Relaxed surfaces of NbTa2B2 (Cmmm)

Miller indices refer to the conventional cell with roughly a = 3.2 Å, b = 12.1 Å, c = 3.3 Å. A slab's termination, or an adsorbate's site, needn't be the most stable one. Unless it was free, the lattice is the bulk crystal's, which may come from another functional.

A (010) slab (6 B, 3 Nb and 6 Ta atoms), relaxed in r2SCAN with the first 7 atoms held:
15
Lattice="3.1761 0 0 0 3.2861 0 0 0 31.4498" pbc="T T F"
Nb 0 0 11.801
Ta 1.588 1.643 13.549
B 0 0 14.341
B 1.588 0 15.361
Ta 0 1.643 16.153
Nb 1.588 0 17.901
Ta 0 1.643 19.648
Ta 0 1.643 7.556
B 1.588 0 8.223
B 0 0 9.268
Ta 1.588 1.643 10.039
B 1.588 0 20.434
B 0 0 21.465
Ta 1.588 1.643 22.215
Nb 0 0 23.965

A (111) slab (12 B, 6 Nb and 12 Ta atoms), relaxed in r2SCAN:
30
Lattice="4.5701 0 0 1.1036 6.2051 0 0 0 27.0582" pbc="T T F"
B 1.128 3.739 7.583
Ta 3.381 4.467 7.734
Nb 1.124 6.189 7.756
Ta 2.295 1.733 8.306
B 4.584 2.512 8.292
B 3.467 3.296 9.735
Ta 1.182 4.09 9.891
Nb 3.466 5.802 10.129
Ta 4.647 1.305 10.467
B 2.359 2.094 10.63
B 1.253 2.864 11.959
Ta 3.541 3.65 12.098
Nb 1.258 5.372 12.412
Ta 2.44 0.883 12.716
B 4.726 1.659 12.871
B 3.622 2.445 14.187
Ta 1.337 3.221 14.342
Nb 3.623 4.937 14.646
Ta 0.236 0.454 14.96
B 2.525 1.24 15.099
B 1.419 2.01 16.428
Ta 3.701 2.799 16.591
Nb 1.415 4.507 16.929
Ta 2.595 0.014 17.167
B 0.311 0.808 17.324
B 3.764 1.592 18.766
Ta 1.483 2.371 18.752
Nb 3.757 4.12 19.303
Ta 1.5 5.842 19.325
B 2.649 0.365 19.475

A (101) slab (20 B, 10 Nb and 20 Ta atoms), relaxed in r2SCAN:
50
Lattice="4.5701 0 0 0 12.1983 0 0 0 25.1768" pbc="T T F"
Nb 0.027 0 7.348
Ta 2.281 1.738 7.602
B 0.03 2.458 7.582
B 0.03 9.74 7.582
Ta 2.281 10.46 7.602
Nb 3.491 6.099 8.376
B 3.492 3.543 8.494
B 3.492 8.656 8.494
Ta 1.195 4.317 8.635
Ta 1.195 7.882 8.635
Nb 2.358 0 9.743
Ta 0.08 1.722 9.798
B 2.363 2.523 9.783
B 2.363 9.675 9.783
Ta 0.08 10.477 9.798
Ta 3.552 4.354 10.838
Nb 1.274 6.099 10.8
Ta 3.552 7.845 10.838
B 1.263 3.547 10.864
B 1.263 8.652 10.864
B 0.148 2.545 12.04
B 0.148 9.653 12.04
Nb 0.151 0 12.063
Ta 2.433 1.745 12.051
Ta 2.433 10.454 12.051
B 3.629 3.554 13.137
Ta 1.344 4.355 13.126
Nb 3.626 6.099 13.114
Ta 1.344 7.844 13.126
B 3.629 8.644 13.137
Ta 0.225 1.745 14.338
B 2.514 2.552 14.313
B 2.514 9.646 14.313
Ta 0.225 10.453 14.338
Nb 2.504 0 14.376
B 1.414 3.576 15.393
Ta 3.698 4.377 15.379
Nb 1.419 6.099 15.434
Ta 3.698 7.821 15.379
B 1.414 8.623 15.393
Ta 2.582 1.782 16.541
Ta 2.582 10.416 16.541
B 0.286 2.557 16.683
B 0.286 9.642 16.683
Nb 0.287 0 16.8
B 3.747 3.641 17.595
Ta 1.497 4.361 17.575
Ta 1.497 7.837 17.575
B 3.747 8.557 17.595
Nb 3.75 6.099 17.828

A (151) slab (14 B, 7 Nb and 14 Ta atoms), relaxed in r2SCAN:
35
Lattice="4.5701 0 0 0.9482 8.3544 0 0 0 25.8491" pbc="T T F"
Ta 4.318 5.965 7.662
Nb 4.424 3.206 7.973
B 3.145 7.993 8.02
B 2.054 6.603 8.064
Ta 4.48 0.2 8.488
Ta 2.134 4.494 9.151
Nb 2.211 1.623 9.404
B 0.947 6.517 9.628
B 4.418 4.999 9.717
Ta 3.245 7.08 10.184
Ta 4.49 2.863 10.744
Nb 4.568 0.045 11.228
B 3.301 4.925 11.228
B 2.208 3.416 11.322
Ta 1.026 5.51 11.771
Ta 2.285 1.29 12.434
B 1.1 3.362 12.861
Nb 3.311 6.794 12.925
B 4.574 1.871 12.989
Ta 3.389 3.943 13.415
Ta 1.026 8.077 14.078
B 3.466 1.817 14.527
B 2.372 0.308 14.621
Nb 1.106 5.188 14.621
Ta 1.184 2.37 15.105
Ta 3.377 6.507 15.666
B 1.255 0.234 16.132
B 1.105 7.071 16.221
Nb 3.463 3.611 16.445
Ta 3.539 0.739 16.698
Ta 1.194 5.033 17.361
B 3.477 5.594 17.829
B 4.568 6.985 17.785
Nb 1.25 2.027 17.877
Ta 2.304 7.623 18.187

A (131) slab (24 B, 12 Nb and 24 Ta atoms), relaxed in r2SCAN:
60
Lattice="4.5701 0 0 2.0518 13.9906 0 0 0 26.847" pbc="T T F"
Nb 0.028 0.149 7.574
Ta 2.288 1.664 8.423
B 1.097 3.689 8.358
Ta 5.572 8.619 8.443
B 4.393 10.647 8.375
B 4.587 2.286 8.621
Ta 3.386 4.304 8.704
B 3.313 9.31 8.743
Ta 2.116 11.299 8.704
Nb 4.42 12.919 9.22
Nb 1.108 5.897 9.361
Ta 3.398 7.43 10.227
Ta 0.076 0.458 10.285
B 3.459 2.578 10.281
B 2.21 9.558 10.259
B 2.361 1.135 10.7
Ta 1.176 3.264 10.663
B 5.677 8.108 10.677
Ta 4.497 10.26 10.672
Nb 3.464 4.781 11.42
Nb 2.203 11.796 11.399
B 1.256 1.428 12.212
B 4.564 8.406 12.189
Ta 1.186 6.293 12.268
Ta 4.491 13.293 12.269
Ta 3.54 2.117 12.613
Ta 2.282 9.099 12.583
B 3.471 6.983 12.669
B 2.211 13.988 12.672
Nb 1.262 3.649 13.423
Nb 4.568 10.627 13.424
B 3.618 0.288 14.175
B 2.358 7.293 14.178
Ta 2.289 12.159 14.234
Ta 3.548 5.177 14.264
Ta 1.338 0.983 14.578
Ta 4.644 7.983 14.579
B 4.573 12.848 14.635
B 1.265 5.87 14.658
Nb 3.626 2.48 15.448
Nb 2.365 9.495 15.427
B 3.468 13.141 16.147
Ta 1.332 4.016 16.175
B 4.723 6.168 16.17
Ta 4.653 11.012 16.184
B 3.619 4.718 16.588
Ta 2.431 6.846 16.62
B 2.37 11.698 16.566
Ta 5.754 13.818 16.562
Nb 4.721 8.379 17.486
Nb 1.41 1.357 17.627
Ta 3.713 2.977 18.143
B 2.516 4.966 18.104
Ta 2.444 9.972 18.143
B 5.812 11.99 18.226
Ta 4.827 5.657 18.404
Ta 3.541 12.612 18.424
B 1.436 3.629 18.472
B 4.732 10.587 18.489
Nb 3.749 0.136 19.273

A (100) slab (14 B, 7 Nb and 14 Ta atoms), relaxed in r2SCAN:
35
Lattice="3.2861 0 0 0 12.1983 0 0 0 24.4283" pbc="T T F"
Nb 0 0 7.437
B 0 2.613 7.619
Ta 1.643 4.243 7.558
Ta 1.643 7.956 7.558
B 0 9.586 7.619
Nb 0 6.099 8.926
Ta 1.643 1.711 9.004
Ta 1.643 10.487 9.004
B 0 3.562 9.116
B 0 8.636 9.116
Nb 0 0 10.612
Ta 1.643 4.363 10.627
Ta 1.643 7.835 10.627
B 0 2.547 10.654
B 0 9.651 10.654
Ta 1.643 1.756 12.214
B 0 3.555 12.214
Nb 0 6.099 12.214
B 0 8.643 12.214
Ta 1.643 10.442 12.214
Nb 0 0 13.816
B 0 2.547 13.774
Ta 1.643 4.363 13.801
Ta 1.643 7.835 13.801
B 0 9.651 13.774
B 0 3.562 15.312
B 0 8.636 15.312
Ta 1.643 1.711 15.424
Ta 1.643 10.487 15.424
Nb 0 6.099 15.503
B 0 2.613 16.809
B 0 9.586 16.809
Ta 1.643 4.243 16.87
Ta 1.643 7.956 16.87
Nb 0 0 16.991

A (041) slab (12 B, 6 Nb and 12 Ta atoms), relaxed in r2SCAN:
30
Lattice="3.1761 0 0 -1.588 8.9662 0 0 0 26.8246" pbc="T T F"
Nb 1.588 1.715 7.737
B 0 6.564 7.654
Ta 0 4.067 7.853
B 1.588 5.87 8.075
Ta 1.588 8.259 8.062
B 1.588 0.024 9.686
Ta 0 6.559 9.99
Nb 1.588 4.136 10.05
Ta 0 1.749 10.19
B 1.588 8.293 10.431
B 1.588 2.424 11.911
Ta 1.588 0.011 12.127
Nb 1.588 6.562 12.314
Ta 0 4.157 12.465
B 0 1.733 12.659
B 1.588 4.825 14.166
Ta 1.588 2.4 14.36
Nb 1.588 8.962 14.511
Ta 0 6.547 14.698
B 0 4.133 14.914
B 1.588 7.231 16.394
Ta 1.588 4.809 16.635
Nb 0 2.422 16.774
Ta 0 8.964 16.834
B 0 6.534 17.139
B 0 0.687 18.75
Ta 1.588 7.265 18.763
Ta 1.588 2.491 18.971
Nb 0 4.842 19.088
B 0 8.959 19.171

A (061) slab (24 B, 12 Nb and 24 Ta atoms), relaxed in r2SCAN:
60
Lattice="3.1761 0 0 0 23.1848 0 0 0 25.2735" pbc="T T F"
Nb 0 0.097 7.661
B 1.588 7.523 8.012
B 0 19.14 8.12
Ta 0 9.202 8.176
Ta 1.588 20.883 8.196
B 0 6.938 8.559
Ta 1.588 5.114 8.696
B 1.588 18.527 8.671
Ta 0 16.703 8.774
Nb 0 2.718 9.035
Nb 1.588 14.376 9.108
B 1.588 10.279 9.61
B 0 21.865 9.687
Ta 0 12.099 9.835
Ta 1.588 0.434 9.893
Ta 1.588 7.967 10.342
Ta 0 19.538 10.413
B 0 9.726 10.462
B 1.588 21.309 10.534
Nb 0 5.559 10.836
Nb 1.588 17.177 10.927
B 1.588 13.083 11.32
B 0 1.467 11.395
Ta 1.588 3.245 11.488
Ta 0 14.861 11.521
Ta 1.588 10.738 11.97
Ta 0 22.328 12.082
B 0 12.539 12.177
B 1.588 0.937 12.265
Nb 0 8.382 12.608
Nb 1.588 19.977 12.666
B 0 4.238 13.008
B 1.588 15.82 13.097
Ta 1.588 6.031 13.192
Ta 0 17.621 13.304
Ta 0 1.93 13.786
Ta 1.588 13.498 13.753
B 1.588 3.707 13.879
B 0 15.276 13.954
Nb 0 11.182 14.346
Nb 1.588 22.8 14.437
B 0 7.05 14.74
B 1.588 18.634 14.811
Ta 1.588 8.821 14.861
Ta 0 20.392 14.932
Ta 0 4.74 15.38
Ta 1.588 16.261 15.438
B 1.588 6.494 15.587
B 0 18.08 15.663
Nb 1.588 2.456 16.239
Nb 0 13.983 16.165
Ta 1.588 11.656 16.5
Ta 0 0.061 16.577
B 0 9.833 16.603
B 1.588 21.421 16.714
Ta 0 7.476 17.077
Ta 1.588 19.157 17.097
B 1.588 9.219 17.154
B 0 20.836 17.262
Nb 1.588 5.077 17.612

A (010) slab (24 B, 12 Nb and 24 Ta atoms), relaxed in r2SCAN:
60
Lattice="3.1761 0 0 0 13.1442 0 0 0 33.1975" pbc="T T F"
Nb 0 0.226 7.55
Nb 0 3.06 7.55
Ta 1.588 4.817 9.205
Ta 1.588 11.613 9.205
Ta 1.588 1.643 9.342
Ta 1.588 8.215 9.292
B 0 0.011 10.024
B 0 3.276 10.024
B 0 6.553 9.951
B 0 9.877 9.951
B 1.588 6.567 10.962
B 1.588 9.863 10.962
B 1.588 3.306 11.057
B 1.588 13.125 11.057
Ta 0 8.215 11.738
Ta 0 4.959 11.779
Ta 0 11.472 11.779
Ta 0 1.643 11.858
Nb 1.588 6.58 13.539
Nb 1.588 9.851 13.539
Nb 1.588 3.307 13.564
Nb 1.588 13.124 13.564
Ta 0 1.643 15.304
Ta 0 4.933 15.3
Ta 0 8.215 15.294
Ta 0 11.497 15.3
B 1.588 0.001 16.092
B 1.588 3.285 16.092
B 1.588 6.572 16.083
B 1.588 9.858 16.083
B 0 0 17.115
B 0 3.286 17.115
B 0 6.573 17.105
B 0 9.858 17.105
Ta 1.588 1.643 17.903
Ta 1.588 4.925 17.897
Ta 1.588 8.215 17.893
Ta 1.588 11.505 17.897
Nb 0 6.552 19.634
Nb 0 9.879 19.634
Nb 0 0.007 19.659
Nb 0 3.279 19.659
Ta 1.588 8.215 21.339
Ta 1.588 4.899 21.418
Ta 1.588 11.531 21.418
Ta 1.588 1.643 21.459
B 0 6.553 22.141
B 0 9.878 22.141
B 0 3.291 22.235
B 0 13.139 22.235
B 1.588 3.305 23.246
B 1.588 6.583 23.173
B 1.588 9.848 23.173
B 1.588 13.126 23.246
Ta 0 1.643 23.906
Ta 0 8.215 23.855
Ta 0 5.041 23.992
Ta 0 11.389 23.992
Nb 1.588 6.798 25.648
Nb 1.588 9.632 25.648
